Relaxed surfaces of PbNa2F6 (R-3)

Miller indices refer to the conventional cell with roughly a = 6.0 Å, c = 12.7 Å. A slab's termination, or an adsorbate's site, needn't be the most stable one. Unless it was free, the lattice is the bulk crystal's, which may come from another functional.

A (0001) slab (18 F, 6 Na and 3 Pb atoms), relaxed in r2SCAN+rVV10:
27
Lattice="5.9548 0 0 -2.9774 5.157 0 0 0 25.3149" pbc="T T F"
F -0.874 1.564 7.401
F 2.06 3.618 7.401
F -1.186 5.132 7.401
Na 2.977 1.719 8.324
Na 0 3.438 8.414
Pb 0 0 8.465
F 4.118 0.035 9.445
F 0.948 1.573 9.445
F 3.865 3.549 9.445
F -0.871 1.845 11.637
F 1.815 3.48 11.637
F -0.944 4.989 11.637
Na 2.977 1.719 12.526
Pb 0 3.438 12.657
Na 0 0 12.789
F 0.944 1.887 13.678
F -1.815 3.396 13.678
F 0.871 5.031 13.678
F 2.029 0.146 15.87
F 4.814 1.684 15.87
F 2.089 3.327 15.87
Pb 2.977 1.719 16.85
Na 0 3.438 16.901
Na 0 0 16.991
F 3.851 0.155 17.914
F 1.186 1.744 17.914
F 3.895 3.258 17.914

A (0001) slab (30 F, 10 Na and 5 Pb atoms), relaxed in r2SCAN+rVV10 with the first 15 atoms held:
45
Lattice="5.9548 0 0 -2.9774 5.157 0 0 0 33.7674" pbc="T T F"
F 0.894 1.858 13.679
F -1.815 3.454 13.679
F 0.921 5.002 13.679
F 2.056 0.155 15.863
F 4.793 1.703 15.863
F 2.084 3.299 15.863
Na 0 0 16.882
Pb 2.977 1.719 16.884
Na 0 3.438 16.885
F 3.871 0.139 17.905
F 1.162 1.735 17.905
F 3.899 3.283 17.905
F -0.894 1.58 20.089
F 2.056 3.593 20.089
F -1.162 5.141 20.089
F -0.897 1.561 7.391
F 2.074 3.6 7.391
F -1.177 5.153 7.391
Pb 0 0 8.436
Na 2.977 1.719 8.394
Na 0 3.438 8.386
F 4.131 0.01 9.439
F 0.92 1.575 9.439
F 3.881 3.572 9.439
F -0.919 1.87 11.637
F 1.817 3.426 11.637
F -0.898 5.018 11.637
Na 0 0 12.669
Na 2.977 1.719 12.652
Pb 0 3.438 12.655
Pb 0 0 21.112
Na 2.977 1.719 21.115
Na 0 3.438 21.098
F 4.138 0.012 22.13
F 0.919 1.568 22.13
F 3.875 3.577 22.13
F -0.92 1.863 24.328
F 1.824 3.428 24.328
F -0.904 5.023 24.328
Pb 0 3.438 25.331
Na 0 0 25.381
Na 2.977 1.719 25.373
F 0.897 1.877 26.376
F -1.801 3.442 26.376
F 0.903 4.995 26.376
